Relaxed structures: amorphous SiO2/HfO2 with an oxide layer of 75% Dy and 25% Mg

Each slab has the added oxide between SiO2 below and HfO2 above. Learned potentials melted, quenched and relaxed it. DFT then relaxed only its middle, for up to 12 steps.

A slab (Dy6Hf24Mg2O107Si24), relaxed in r2SCAN:
163
Lattice="10.5 0 0 0 10.5 0 0 0 29" pbc="T T F"
O 5.676 0.878 5.079
O 5.989 3.707 5.211
O 4.788 8.552 5.295
O 7.83 5.786 5.486
O 5.156 6.067 5.841
O -0.001 6.681 5.934
Si 5.198 10.013 5.898
Si 5.959 2.256 5.961
Si 6.423 5.077 5.987
O 2.629 6.923 5.973
Si 4.192 7.309 6.201
Si 8.938 6.659 6.341
O 8.448 8.192 6.334
O 2.158 2.069 6.355
O 1.403 4.589 6.35
O 8.978 0.225 6.569
O 7.445 2.252 6.584
O 3.774 10.405 6.567
Si 1.363 6.176 6.673
O 10.113 2.678 6.877
O 6.44 9.789 6.919
Si 1.163 3.161 7.037
O 4.737 2.256 7.061
Si 8.029 9.513 7.127
Si 3.377 1.341 7.151
Si 8.837 1.728 7.181
O 6.666 4.734 7.581
O 4.245 7.67 7.798
O 8.926 6.031 7.852
O 1.363 6.406 8.301
O 6.693 7.176 8.422
Si 7.486 5.762 8.535
O 2.813 1.052 8.648
O 1.645 3.34 8.592
O 8.263 9.516 8.737
O 8.643 1.626 8.789
Si 5.213 7.354 9.039
Si 2.592 2.435 9.546
Si 8.566 0.286 9.706
O 3.804 3.474 9.85
O 4.959 5.913 9.847
Si 0.934 6.747 9.814
O 7.858 5.155 9.978
O 5.144 8.563 10.109
O 10.097 0.158 10.244
O 0.427 8.231 10.209
O 10.392 5.704 10.449
O 2.394 6.619 10.495
Si 4.674 4.533 10.717
O 7.493 0.517 10.845
O 2.083 1.877 10.957
Si 9.041 5.127 11.121
Si 0.182 9.5 11.184
O 5.874 3.756 11.383
O 3.937 10.434 11.546
Si 4.724 9.04 11.578
O 9.292 3.669 11.761
Dy 7.448 2.368 11.886
Si 2.575 0.737 12.026
Si 2.878 6.486 11.995
O 1.496 10.024 11.965
O 3.746 5.061 12.076
O 8.464 6.045 12.348
O 3.943 7.735 12.29
O 9.597 9.251 12.371
O 5.926 9.166 12.666
O 1.768 6.513 13.098
O 9.197 1.355 13.229
O 2.797 1.534 13.385
O 6.278 1.228 13.649
Si 9.354 10.295 13.598
O 7.574 3.879 13.757
Si 7.936 5.495 13.789
Si 6.335 10.146 13.92
Dy 3.241 3.5 14.134
Dy 9.802 3.223 14.261
O 6.712 6.328 14.348
O 7.896 9.776 14.304
Dy 4.852 7.306 14.447
O 1.276 4.043 14.761
O 9.258 5.449 14.804
O 10.334 10.04 14.836
Mg 6.617 2.677 14.937
O 5.456 9.497 15.13
Dy 1.456 6.381 15.176
O 3.618 5.536 15.276
O 2.924 8.258 15.389
O 4.856 3.04 15.691
O 8.245 2.537 16.068
Dy 9.063 9.202 16.301
O 10.454 7.467 16.541
Mg 9.005 6.048 16.645
O 4.998 7.275 16.739
Hf 3.987 9.284 16.654
O 3.771 0.725 16.792
O 7.779 7.513 16.92
Hf 3.855 5.573 17.301
Hf 4.651 2.28 17.532
O 2.147 6.389 17.543
Hf 7.966 2.911 17.963
O 3.152 3.66 18.007
O 6.102 4.009 18.041
O 9.145 4.598 17.958
O 2.625 9.107 18.244
O 5.728 9.394 18.211
O 10.062 9.57 18.165
Hf 6.386 7.524 18.254
Hf 0.905 7.941 18.288
O 6.393 1.496 18.376
O 9.143 1.707 18.942
O 4.88 6.258 18.988
O 3.951 1.404 19.505
O 10.423 6.807 19.482
O 7.479 6.372 19.568
Hf 5.99 0.1 19.804
Hf 9.787 0.138 19.833
O 1.307 1.35 19.768
Hf 2.49 3.041 19.829
Hf 6.054 4.897 19.902
Hf 9.525 5.159 19.866
Hf 2.653 10.307 19.879
O 7.835 9.814 20.2
O 7.835 3.884 20.327
O 0.775 4.048 20.295
O 0.906 9.27 20.34
O 4.304 3.889 20.433
O 4.415 9.431 20.439
O 2.583 0.04 22.013
O 6.082 0.044 22.014
O 9.575 0.045 22.014
O 2.584 5.29 22.012
O 6.081 5.293 22.012
O 9.575 5.294 22.013
O 2.587 2.764 22.204
O 6.088 2.767 22.21
O 9.587 2.768 22.21
O 2.588 8.015 22.206
O 6.088 8.017 22.21
O 9.586 8.019 22.21
Hf 0.837 3.881 22.497
Hf 4.337 3.882 22.497
Hf 7.836 3.884 22.499
Hf 0.838 9.131 22.497
Hf 4.338 9.131 22.498
Hf 7.836 9.134 22.501
Hf 2.587 1.295 23.597
Hf 6.087 1.296 23.6
Hf 9.586 1.298 23.599
Hf 2.588 6.544 23.595
Hf 6.088 6.544 23.599
Hf 9.586 6.547 23.598
O 0.834 0.002 23.967
O 4.338 0.002 23.969
O 7.832 0.005 23.974
O 0.84 2.443 24.023
O 4.335 2.443 24.024
O 7.838 2.446 24.025
O 0.834 5.252 23.965
O 4.337 5.251 23.968
O 7.832 5.254 23.972
O 0.84 7.692 24.023
O 4.337 7.693 24.024
O 7.838 7.696 24.026

A slab (Dy6Hf24Mg2O107Si24), relaxed in r2SCAN:
163
Lattice="10.5 0 0 0 10.5 0 0 0 29" pbc="T T F"
O 1.223 1.496 5.339
O 0.797 4.043 5.332
O 8.543 4.627 5.308
O 10.306 6.548 5.33
O 3.434 2.932 5.624
O 5.775 4.204 5.569
O 0.224 9.252 5.668
Si 10.056 5 5.813
Si 1.808 2.898 5.948
Si 1.114 0.074 6.121
Si 7.151 4.893 6.132
O 6.842 6.506 6.164
O 2.092 7.518 6.16
Si 0.482 7.724 6.212
O 2.669 10.062 6.174
Si 4.738 3.371 6.526
O 4.549 8.046 6.47
Si 3.081 8.616 6.808
Si 5.918 7.465 7.101
O 5.706 2.26 7.297
O 10.038 4.964 7.444
O 0.391 0.531 7.489
O 1.788 3.089 7.586
O 7.397 4.171 7.579
O 6.677 8.809 7.583
O 8.363 1.619 7.674
O 4.088 4.281 7.723
O 0.072 7.45 7.788
Si 7.131 2.637 8.063
Si 9.507 0.617 8.296
O 1.87 5.605 8.448
O 5.611 6.534 8.394
O 2.691 8.867 8.373
O 8.942 9.605 8.401
Si 2.647 4.184 8.458
Si 0.286 5.98 8.468
Si 7.537 9.067 8.929
O 7.097 2.653 9.668
O 6.723 10.321 9.667
O 9.914 1.043 9.793
Si 6.399 6.572 9.825
O 3.039 3.696 9.945
O 7.291 5.258 9.864
O 7.511 7.775 9.862
O 10.156 5.887 9.967
Si 2.862 8.772 10.032
O 0.341 3.424 10.142
O 4.296 9.531 10.256
O 4.614 1.566 10.45
Si 5.407 0.133 10.578
Si 0.378 1.91 10.714
Si 7.194 3.902 10.675
O 1.579 9.41 10.712
O 1.963 1.489 10.822
Si 3.324 2.436 10.913
O 3.181 7.403 10.922
Si 10.138 4.623 10.969
O 5.54 6.594 11.157
O 8.681 3.933 11.414
O 6.127 3.818 11.799
O 5.922 0.02 12.113
Si 4.282 7.053 12.103
O 10.348 1.682 12.235
O 3.356 2.952 12.444
O 0.253 4.777 12.418
Dy 1.268 10.238 12.643
O 3.856 5.766 13.04
O 5.055 8.214 13.034
O 2.504 8.597 13.376
Dy 9.004 2.948 13.47
Si 5.56 9.691 13.462
Dy 5.112 3.786 13.589
Dy 1.988 4.483 13.68
O 0.05 8.744 13.916
O 6.912 2.445 14.117
O 4.483 0.106 14.292
Si 1.455 8.006 14.394
O 6.884 9.785 14.448
O 1.621 0.911 14.644
O 1.243 6.398 14.556
Mg 8.829 9.29 14.614
O 9.053 0.8 14.801
O 0.027 3.722 14.902
O 7.89 5.512 14.893
O 3.286 3.215 15.092
Hf 3.393 1.288 15.432
Hf 7.125 1.17 15.567
Dy 9.874 5.903 15.597
O 5.585 4.504 15.661
Si 6.672 5.68 15.92
O 1.88 8.425 15.939
Dy 0.111 1.777 16.03
O 5.897 7.096 16.002
O 9.012 8.046 16.188
O 5.258 1.819 16.492
O 8.382 2.553 16.514
O 2.578 0.738 17.262
Hf 4.494 7.393 17.397
Hf 5.152 3.628 17.499
O 7.078 5.181 17.507
O 7.43 10.436 17.513
O 9.949 5.211 17.62
Hf 1.643 9.305 17.633
O 10.327 10.432 17.595
O 3.947 5.541 17.683
Hf 8.842 8.93 17.916
O 0.103 2.59 18.142
Hf 8.716 3.572 18.18
O 3.447 8.902 18.241
O 6.636 2.785 18.536
O 0.411 7.97 18.499
O 3.692 2.845 18.748
O 5.801 7.63 18.757
Hf 3.459 0.928 19.166
O 8.509 7.409 19.151
Hf 7.044 0.96 19.27
Hf 10.362 6.212 19.319
Hf 10.308 1.066 19.366
Mg 3.345 4.82 19.448
Hf 6.876 6.153 19.405
O 1.657 0.083 19.713
O 5.207 0.185 19.703
O 8.672 2.192 19.68
O 5.308 4.908 19.826
O 8.649 4.959 19.836
O 1.495 5.146 19.825
O 8.728 10.192 19.775
O 3.405 1.012 21.456
O 6.91 1.013 21.456
O 10.399 1.016 21.461
O 3.414 6.267 21.461
O 6.909 6.266 21.465
O 10.408 6.268 21.47
O 3.409 3.739 21.647
O 6.908 3.738 21.656
O 10.406 3.742 21.659
O 3.405 8.987 21.655
O 6.908 8.985 21.657
O 10.404 8.988 21.662
Hf 1.659 4.858 21.945
Hf 5.159 4.856 21.944
Hf 1.655 10.105 21.944
Hf 5.157 10.101 21.938
Hf 8.655 10.105 21.945
Hf 8.656 4.857 21.951
Hf 3.407 2.27 23.038
Hf 6.906 2.265 23.042
Hf 10.405 2.269 23.045
Hf 3.408 7.518 23.048
Hf 6.906 7.518 23.052
Hf 10.406 7.521 23.055
O 1.654 0.977 23.412
O 5.157 0.973 23.407
O 8.652 0.975 23.418
O 1.665 6.226 23.42
O 5.158 6.223 23.421
O 8.656 6.225 23.427
O 1.66 3.418 23.467
O 5.154 3.415 23.468
O 8.654 3.417 23.475
O 1.656 8.669 23.475
O 5.156 8.667 23.471
O 8.654 8.669 23.479

A slab (Dy6Hf24Mg2O107Si24), relaxed in r2SCAN:
163
Lattice="10.5 0 0 0 10.5 0 0 0 29" pbc="T T F"
O 5.078 5.465 5.336
O 4.267 8.167 5.282
O 4.216 2.88 5.41
O 3.462 0.288 5.525
O 9.48 2.924 5.722
O 1.594 2.156 5.804
O 6.843 3.628 5.774
O 1.657 8.867 5.921
Si 5.261 3.991 6.035
Si 5.203 6.975 5.961
Si 3.259 9.254 6.032
Si 3.172 1.799 6.081
O 6.788 7.422 6.064
O 10.28 0.239 6.157
O 8.656 5.58 6.245
Si 8.335 3.964 6.349
O 9.494 8.159 6.293
Si 0.085 1.847 6.353
Si 0.212 9.227 6.644
Si 8.275 7.118 6.725
O 4.516 6.729 7.401
O 4.916 3.97 7.648
O 3.715 9.208 7.603
O 3.427 1.845 7.692
O 8.313 3.641 7.93
O 0.013 2.103 7.955
O 8.092 7.309 8.345
O 0.502 9.185 8.263
Si 3.869 7.798 8.4
Si 4.4 2.756 8.621
Si 9.313 2.744 8.823
O 2.362 7.375 8.828
O 5.733 1.923 9.016
O 10.451 6.798 9.302
Si 0.988 8.048 9.309
O 8.28 1.58 9.498
O 4.973 7.978 9.596
Si 8.907 7.15 9.693
O 3.574 3.465 9.798
Si 6.773 1.234 10.038
O 10.053 3.46 10.081
O 6.211 10.21 10.17
O 8.916 8.646 10.351
O 8.395 6.047 10.737
O 0.966 8.763 10.768
Si 5.631 8.822 10.838
Si 3.259 4.104 11.239
O 3.253 5.719 11.344
O 6.599 1.907 11.545
Si 10 8.804 11.546
Si 0.115 3.493 11.605
O 1.808 3.459 11.685
O 4.127 8.659 11.791
O 6.655 8.372 11.941
O 4.422 3.447 12.206
O 4.379 0.74 12.336
O 10.092 4.812 12.347
Si 9.004 6.035 12.276
O 9.953 7.393 12.407
Si 5.297 2.054 12.541
O 10.321 2.184 12.484
Si 3.694 6.9 12.456
O 9.85 9.947 12.619
Mg 1.653 1.548 12.996
Si 3.783 9.835 13.018
O 5.053 6.36 13.067
O 2.219 10.177 13.079
O 7.859 5.961 13.345
O 2.494 7.403 13.32
Dy 8.814 1.088 13.851
O 5.757 2.387 14.017
Mg 5.297 4.556 13.964
Dy 6.651 7.69 14.063
Dy 0.92 8.616 14.23
O 4.616 9.361 14.298
O 1.976 2.176 14.777
O 3.729 4.714 15.093
O 8.81 8.026 15.074
O 7.432 10.394 15.087
O 10.184 0.082 15.2
O 8.187 2.828 15.233
O 0.577 6.587 15.21
O 6.448 4.867 15.536
Dy 1.663 4.421 15.628
O 5.32 7.208 15.784
O 2.164 9.545 15.823
Si 9.643 6.852 15.882
Si 7.864 4.249 15.963
O 9.015 5.382 15.97
Dy 6.067 1.617 16.119
Hf 1.294 0.928 16.179
Hf 4.053 8.641 16.354
Hf 8.613 9.65 16.579
O 0.317 2.86 16.664
Hf 4.538 5.454 16.783
O 2.947 6.972 16.851
O 4.728 0.158 17.052
O 9.752 7.714 17.281
O 5.332 3.471 17.389
O 7.781 0.942 17.477
O 2.671 4.397 17.513
O 7.966 3.819 17.592
O 7.252 8.611 17.588
O 10.192 0.393 17.776
O 2.302 0.842 17.918
Hf 9.456 2.328 18.011
O 4.554 8.084 18.303
O 5.801 5.747 18.608
Hf 4.145 0.679 18.971
Hf 6.469 3.855 19.007
Dy 2.476 7.529 19.014
O 0.583 5.898 19.121
Hf 6.365 7.792 19.166
O 5.721 1.914 19.315
Hf 1.88 4.112 19.312
Hf 9.776 7.355 19.298
Hf 1.102 0.354 19.446
Hf 7.218 0.46 19.421
O 0.402 2.455 19.376
O 0.563 8.924 19.365
O 5.648 9.801 19.614
O 8.156 6.288 19.738
O 3.053 2.376 19.828
O 8.194 2.36 19.757
O 8.315 9.266 19.839
O 2.926 9.732 19.812
O 3.102 5.665 19.874
O 1.707 0.643 21.45
O 1.707 7.643 21.449
O 6.957 7.638 21.449
O 6.957 0.64 21.451
O 1.707 4.141 21.452
O 6.955 4.143 21.452
O 9.487 0.639 21.65
O 4.236 7.643 21.648
O 9.485 7.64 21.648
O 4.235 0.643 21.651
O 4.235 4.145 21.65
O 9.485 4.137 21.651
Hf 3.124 2.393 21.935
Hf 8.374 2.388 21.936
Hf 3.123 5.894 21.935
Hf 8.374 5.889 21.935
Hf 3.124 9.392 21.935
Hf 8.375 9.391 21.935
Hf 0.463 0.638 23.038
Hf 5.71 0.641 23.037
Hf 0.461 4.137 23.038
Hf 5.709 4.143 23.038
Hf 0.46 7.638 23.036
Hf 5.712 7.641 23.037
O 1.758 2.39 23.408
O 7.005 2.39 23.407
O 1.758 5.892 23.409
O 7.009 5.894 23.409
O 1.758 9.39 23.408
O 7.007 9.393 23.407
O 4.564 2.395 23.463
O 9.817 2.388 23.462
O 4.567 5.895 23.462
O 9.818 5.889 23.46
O 4.566 9.391 23.462
O 9.817 9.389 23.462

A slab (Dy6Hf24Mg2O107Si24), relaxed in r2SCAN:
163
Lattice="10.5 0 0 0 10.5 0 0 0 29" pbc="T T F"
O 6.141 0.869 5.334
O 5.346 5.989 5.513
O 4.824 8.987 5.455
O 8.602 1.873 5.621
O 6.362 3.542 5.561
O 3.577 0.885 5.955
Si 7.016 2.098 5.961
Si 4.957 0.007 6.062
O 0.947 1.643 6.095
O 10.083 3.88 6.084
O 9.335 6.486 6.145
Si 5.143 7.518 6.122
O 1.465 5.712 6.189
Si 9.977 2.309 6.43
Si 5.979 4.816 6.491
Si 10.425 5.354 6.641
O 6.708 7.78 6.603
O 1.809 9.721 6.747
Si 2.174 0.802 6.775
Si 7.979 6.825 7.021
O 3.753 7.246 6.986
O 7.331 5.355 7.21
Si 2.366 6.455 7.34
O 6.782 2.084 7.574
O 5.356 10.391 7.66
O 5.014 4.557 7.771
O 1.222 7.476 7.885
O 9.706 1.882 7.977
Si 1.21 9.049 8.095
O 10.347 5.186 8.256
O 8.545 7.534 8.341
Si 6.513 0.741 8.431
O 2.41 1.189 8.371
O 10.334 9.829 8.37
O 7.905 10.429 8.45
O 2.702 5.34 8.467
Si 9.359 0.531 8.811
Si 4.13 4.897 9.088
O 2.112 9.402 9.45
Si 2.32 0.488 9.814
O 6.136 1.321 9.842
O 4.005 3.479 9.847
Si 10.148 4.925 9.865
Si 8.585 7.387 9.931
O 4.636 6.023 10.123
O 8.781 5.775 10.275
O 9.26 0.956 10.363
O 10.12 3.446 10.516
O 9.985 8.027 10.538
O 3.611 0.94 10.642
O 1.143 1.185 10.618
O 7.41 8.21 10.623
O 0.804 5.764 10.797
Si 3.769 2.513 11.129
Si 10.326 1.894 11.208
Si 6.265 1.308 11.418
Si 0.416 7.166 11.492
Si 5.046 6.22 11.71
O 5.288 7.812 11.928
O 6.04 10.28 11.918
O 5.143 2.337 12.008
O 2.624 3.103 12.024
O 6.323 5.33 12.034
Si 6.589 8.732 11.955
O 7.599 1.823 12.11
O 3.763 5.971 12.718
O 10.33 1.915 12.811
Dy 7.675 3.899 12.831
O 0.764 7.552 12.91
Dy 1.831 4.527 13.35
O 9.801 4.657 13.319
O 7.483 8.775 13.271
Dy 7.029 0.588 14.181
Si 3.975 6.425 14.402
O 6.802 2.972 14.476
O 1.206 10.215 14.595
O 2.88 7.545 14.731
Hf 0.369 1.428 14.831
O 1.867 2.797 14.822
O 5.505 6.697 14.755
O 3.426 4.942 14.912
Si 9.909 5.057 14.887
O 0.843 5.8 15.031
Hf 0.972 8.323 15.127
O 8.894 1.094 15.2
Dy 7.412 7.7 15.202
O 5.205 0.823 15.269
Dy 4.039 2.634 15.373
O 8.653 5.904 15.409
O 9.512 8.766 15.722
O 9.796 3.772 15.908
Mg 8.018 2.833 15.96
O 7.044 9.712 15.952
Dy 2.174 5.241 16.985
O 1.469 8.502 17.018
O 0.224 1.01 17.084
Hf 8.787 10.288 17.083
Hf 5.542 0.178 17.24
O 3.649 1.343 17.226
O 7.361 1.486 17.247
O 4.207 3.856 17.182
O 7.198 4.102 17.303
O 3.959 6.445 17.381
O 7.239 6.705 17.388
O 0.211 6.165 17.478
Hf 8.937 5.33 17.605
Hf 5.57 5.291 17.845
O 4.238 9.307 17.794
Mg 2.326 10.274 17.851
O 1.828 3.534 18.342
O 6.985 9.655 18.361
O 9.345 8.852 18.478
O 9.244 3.649 18.709
Hf 0.301 2.216 18.799
Hf 3.715 2.599 18.813
Hf 0.539 7.748 18.804
Hf 7.303 2.627 18.912
Hf 3.652 7.763 18.908
Hf 7.51 7.917 18.99
O 5.514 1.327 19.15
O 9.015 1.178 19.314
O 5.57 3.913 19.299
O 2.114 6.373 19.284
O 2.047 8.959 19.35
O 2.073 1.222 19.358
O 8.986 6.427 19.361
O 5.596 6.774 19.357
O 0.315 2.374 20.996
O 3.809 2.376 20.994
O 7.317 2.373 20.993
O 0.314 7.623 20.991
O 3.809 7.625 20.991
O 7.317 7.623 20.988
O 0.319 5.095 21.187
O 3.816 5.099 21.186
O 7.319 5.097 21.18
O 0.318 10.347 21.185
O 7.318 10.348 21.186
O 3.817 10.351 21.185
Hf 2.067 0.968 21.478
Hf 5.568 0.965 21.477
Hf 9.069 0.965 21.478
Hf 2.067 6.216 21.477
Hf 5.569 6.215 21.472
Hf 9.069 6.214 21.474
Hf 0.318 3.63 22.58
Hf 3.817 3.633 22.577
Hf 7.319 3.631 22.573
Hf 0.317 8.878 22.576
Hf 3.816 8.882 22.575
Hf 7.318 8.878 22.574
O 5.566 2.341 22.945
O 9.068 2.338 22.948
O 2.065 7.59 22.946
O 5.567 7.589 22.94
O 9.067 7.586 22.943
O 2.066 2.34 22.95
O 2.07 4.782 23.007
O 5.57 4.781 23
O 9.066 4.78 23.003
O 2.068 10.031 23.005
O 5.567 10.029 23.003
O 9.068 10.028 23.005

A slab (Dy6Hf24Mg2O107Si24), relaxed in r2SCAN:
163
Lattice="10.5 0 0 0 10.5 0 0 0 29" pbc="T T F"
O 1.266 4.502 5.265
O 9.204 5.132 5.441
O 0.423 7.21 5.373
O 2.024 1.841 5.59
O 6.231 4.824 5.629
O 7.524 7.031 5.698
O 1.295 9.807 5.658
Si 0.225 5.643 5.829
O 9.134 9.117 5.813
O 6.347 9.361 5.779
O 3.734 3.728 5.973
Si 7.704 5.474 6.036
Si 2.143 3.384 6.094
Si 0.193 8.676 6.098
O 3.873 10.435 6.182
Si 2.305 0.413 6.324
Si 7.675 8.526 6.26
Si 4.957 4.532 6.658
Si 5.14 9.681 6.855
O 4.251 5.845 7.296
O 0.579 5.734 7.423
O 1.551 3.405 7.635
O 7.866 5.01 7.585
O 4.654 8.32 7.594
O 0.396 8.59 7.69
O 2.048 0.667 7.907
O 5.615 3.677 7.875
O 7.579 8.41 7.885
O 5.914 10.472 8.056
O 7.849 2.363 8.324
Si 7.139 3.821 8.404
Si 4.088 7.032 8.384
Si 1.022 4.642 8.547
O 2.556 7.418 8.734
Si 7.001 9.549 8.88
Si 1.189 8.236 9.038
O 8.206 10.496 9.359
Si 2.168 0.501 9.524
O 10.324 4.63 9.628
Si 7.742 1.504 9.717
O 2.284 4.839 9.672
O 4.823 6.759 9.771
O 7.148 4.342 9.928
O 0.175 7.256 9.911
O 1.601 9.525 9.891
O 3.675 0.662 10.121
O 6.115 9.103 10.134
O 6.207 1.515 10.223
O 4.146 3.182 10.227
O 1.176 1.53 10.308
Si 10.403 5.867 10.713
Si 4.72 1.756 10.771
O 7.125 6.93 10.759
Si 5.698 7.707 10.778
O 8.651 2.06 10.899
Si 3.081 4.167 10.941
Si 7.424 5.397 11.085
O 9.01 5.53 11.535
Si 1.257 1.776 11.925
O 1.023 5.772 11.877
O 2.207 3.145 11.998
O 3.844 4.859 12.217
O 5.035 7.871 12.2
O 4.811 1.819 12.404
O 6.666 4.948 12.426
Si 8.865 1.598 12.455
O 8.603 0.05 12.724
O 1.949 0.61 12.744
O 10.38 2.193 12.666
O 0.069 7.996 13.025
Si 0.859 6.606 13.292
O 7.885 2.461 13.43
Dy 5.232 6.246 13.564
Hf 3.72 3.215 13.671
Dy 8.378 4.653 13.824
Mg 6.426 1.162 13.898
O 2.272 7.01 13.966
Dy 1.847 9.312 13.954
Dy 8.746 8.832 14.122
O 10.405 5.635 14.229
O 7.293 6.64 14.451
O 4.618 4.578 14.853
O 4.857 1.925 14.974
O 7.111 10.152 15.039
O 2.348 3.383 15.094
O 0.118 9.618 15.205
O 3.139 10.396 15.359
O 7.557 4.209 15.748
Si 4.113 0.94 16.071
O 10.338 2.952 16.085
Dy 0.863 5.017 16.106
Mg 1.381 1.675 16.193
O 8.653 8.209 16.338
Dy 7.401 6.284 16.662
Hf 4.013 3.97 16.763
O 3.235 1.967 17
Hf 8.62 3.144 17.005
O 1.157 7.191 16.98
Hf 7.24 9.73 16.976
O 5.282 0.398 17.071
Hf 0.032 8.918 17.128
O 6.073 8.033 17.202
O 7.895 1.328 17.422
O 9.493 5.257 17.381
O 5.321 5.467 17.413
O 1.145 0.145 17.471
O 2.565 5.027 17.554
O 8.998 9.728 18.245
O 5.05 3.132 18.474
O 7.523 4.334 18.691
O 9.695 2.921 18.842
Hf 2.068 6.927 18.788
O 3.432 8.673 18.837
Hf 5.479 1.165 18.998
O 6.356 9.779 19.007
Hf 5.385 8.063 19.068
O 0.911 8.609 19.093
Hf 9.028 0.91 19.266
Hf 5.678 4.899 19.298
Hf 2.013 10.281 19.27
Hf 9.401 4.786 19.358
O 0.417 6.086 19.724
O 4.014 6.347 19.711
O 6.848 6.64 19.658
O 3.704 0.942 19.788
O 0.411 0.932 19.899
O 7.24 1.565 19.926
O 2.023 10.344 21.45
O 2.028 5.098 21.45
O 5.532 5.089 21.453
O 9.028 5.093 21.45
O 5.529 10.34 21.455
O 9.02 10.343 21.453
O 2.026 7.62 21.636
O 5.525 7.614 21.643
O 9.023 7.617 21.64
O 2.028 2.368 21.651
O 5.529 2.365 21.658
O 9.026 2.368 21.654
Hf 0.275 1.254 21.939
Hf 3.776 1.254 21.946
Hf 7.277 1.251 21.947
Hf 0.275 6.503 21.928
Hf 3.774 6.501 21.934
Hf 7.275 6.498 21.934
Hf 2.028 3.839 23.036
Hf 5.53 3.836 23.04
Hf 9.03 3.839 23.038
Hf 2.024 9.084 23.029
Hf 5.526 9.081 23.034
Hf 9.024 9.082 23.032
O 0.277 5.128 23.401
O 3.775 5.127 23.405
O 7.28 5.126 23.408
O 0.271 10.373 23.404
O 3.771 10.372 23.408
O 7.274 10.37 23.413
O 0.279 2.688 23.467
O 3.777 2.687 23.472
O 7.279 2.685 23.475
O 0.276 7.932 23.456
O 3.773 7.932 23.46
O 7.275 7.93 23.46

A slab (Dy6Hf24Mg2O107Si24), relaxed in r2SCAN:
163
Lattice="10.5 0 0 0 10.5 0 0 0 29" pbc="T T F"
O 4.432 2.27 5.203
O 1.666 3.479 5.32
O 6.175 0.134 5.488
O 9.395 3.806 5.547
O 7.003 2.709 5.621
Si 5.783 1.675 5.93
Si 3.135 2.977 5.936
O 8.606 9.774 5.872
O 6.801 7.912 6.145
O 7.207 5.324 6.163
O 0.163 8.031 6.194
Si 0.353 3.848 6.271
Si 7.929 3.869 6.273
Si 7.053 9.508 6.314
O 0.58 0.2 6.428
O 3.737 4.37 6.501
O 2.503 6.864 6.647
Si 10.016 9.482 6.611
O 2.725 1.775 6.941
O 0.433 5.36 6.888
Si 6.63 6.561 7.05
Si 0.928 6.899 7.101
Si 3.577 5.791 7.247
O 5.041 6.431 7.338
Si 1.262 1.297 7.431
O 0.365 2.667 7.418
O 5.627 1.62 7.564
O 8.175 3.65 7.86
O 6.676 9.743 7.887
O 9.646 9.429 8.179
O 7.392 6.573 8.494
Si 6.426 0.661 8.622
O 2.892 5.455 8.678
O 0.65 7.372 8.656
O 1.536 0.612 8.86
O 7.923 1.244 8.885
Si 8.118 2.828 9.239
Si 10.214 8.485 9.349
O 5.699 0.536 10.041
Si 7.803 6.782 10.012
O 6.808 3.304 10.07
O 9.375 3.094 10.247
O 8.988 7.856 10.191
O 4.467 4.077 10.325
Si 3.211 5.121 10.271
O 3.1 9.611 10.339
Si 1.769 10.454 10.326
O 8.268 5.368 10.538
O 0.45 9.354 10.481
O 3.502 6.485 11.004
O 6.609 7.244 11.02
O 2.088 4.285 11.118
Si 5.755 3.757 11.218
Si 9.056 4.251 11.389
Dy 4.377 8.338 11.411
O 1.36 0.913 11.514
Si 6.135 0.791 11.588
O 7.71 0.806 11.936
O 10.333 5.124 11.885
O 5.683 2.342 12.129
Dy 9.937 0.311 12.232
O 6.006 5.013 12.243
O 5.426 10.101 12.371
Si 1.221 4.427 12.47
O 8.272 3.611 12.609
Si 6.66 6.511 12.572
O 0.767 3.021 13.126
O 8.11 6.4 13.259
O 5.755 7.576 13.34
Dy 10.356 7.128 13.436
O 3.52 8.635 13.439
O 1.591 5.463 13.63
O 10.201 9.265 13.596
Hf 7.408 2.146 13.798
O 9.314 1.542 14.065
Hf 5.427 9.46 14.397
O 6.181 0.779 14.55
Si 0.233 2.289 14.504
Si 3.085 7.823 14.749
O 1.226 1.132 14.909
O 1.522 7.883 14.944
O 3.671 6.304 15.123
O 7.095 3.386 15.248
Mg 0.895 9.776 15.184
O 10.003 6.352 15.328
Dy 8.195 5.321 15.409
O 10.357 3.456 15.582
Mg 1.079 5.301 15.591
O 6.729 8.849 15.683
O 3.805 8.803 15.896
O 6.318 6.247 16.004
Si 4.788 5.822 16.203
O 4.629 4.32 16.743
Dy 6.62 2.85 17.342
O 1.107 9.527 17.313
O 8.433 4.315 17.427
O 1.36 4.47 17.378
Hf 6.658 8.056 17.436
O 4.778 1.6 17.527
O 8.565 1.698 17.525
O 4.522 6.77 17.548
O 8.461 6.901 17.546
O 1.21 1.801 17.624
Dy 3.052 2.966 17.695
Hf 10.121 3.108 17.747
O 1.362 7.091 17.749
Hf 3.03 8.337 17.894
O 8.135 9.337 18.049
Hf 10.045 8.257 18.066
O 5.192 9.21 18.269
O 6.45 4.388 19.047
Hf 1.273 0.447 19.071
Hf 4.736 0.46 19.128
Hf 8.471 0.509 19.123
Hf 8.288 5.544 19.075
Hf 1.398 5.608 19.122
O 2.938 9.779 19.204
O 3.174 4.5 19.267
O 10.13 4.484 19.291
Hf 4.862 5.588 19.253
O 10.161 9.726 19.435
O 6.613 1.355 19.514
O 6.583 6.936 19.506
O 3.061 1.723 19.597
O 10.083 1.79 19.598
O 10.059 6.989 19.615
O 3.122 7.06 19.618
O 1.339 0.562 21.257
O 4.84 0.566 21.257
O 8.347 0.562 21.258
O 1.338 5.812 21.258
O 4.837 5.815 21.256
O 8.347 5.814 21.258
O 4.835 3.093 21.45
O 1.338 3.091 21.453
O 8.336 3.091 21.455
O 1.335 8.34 21.457
O 4.835 8.342 21.453
O 8.332 8.34 21.456
Hf 3.086 1.979 21.74
Hf 6.585 1.981 21.742
Hf 10.087 1.977 21.741
Hf 3.084 7.23 21.742
Hf 6.583 7.229 21.744
Hf 10.084 7.227 21.744
Hf 1.338 4.564 22.842
Hf 4.836 4.565 22.841
Hf 8.339 4.564 22.842
Hf 1.336 9.815 22.843
Hf 4.836 9.815 22.842
Hf 8.336 9.814 22.842
O 3.086 0.61 23.213
O 6.588 0.609 23.212
O 10.088 0.608 23.215
O 3.086 5.86 23.215
O 6.587 5.858 23.212
O 10.088 5.859 23.217
O 3.088 3.418 23.267
O 6.584 3.419 23.266
O 10.088 3.418 23.265
O 3.086 8.67 23.268
O 6.582 8.668 23.27
O 10.083 8.668 23.267
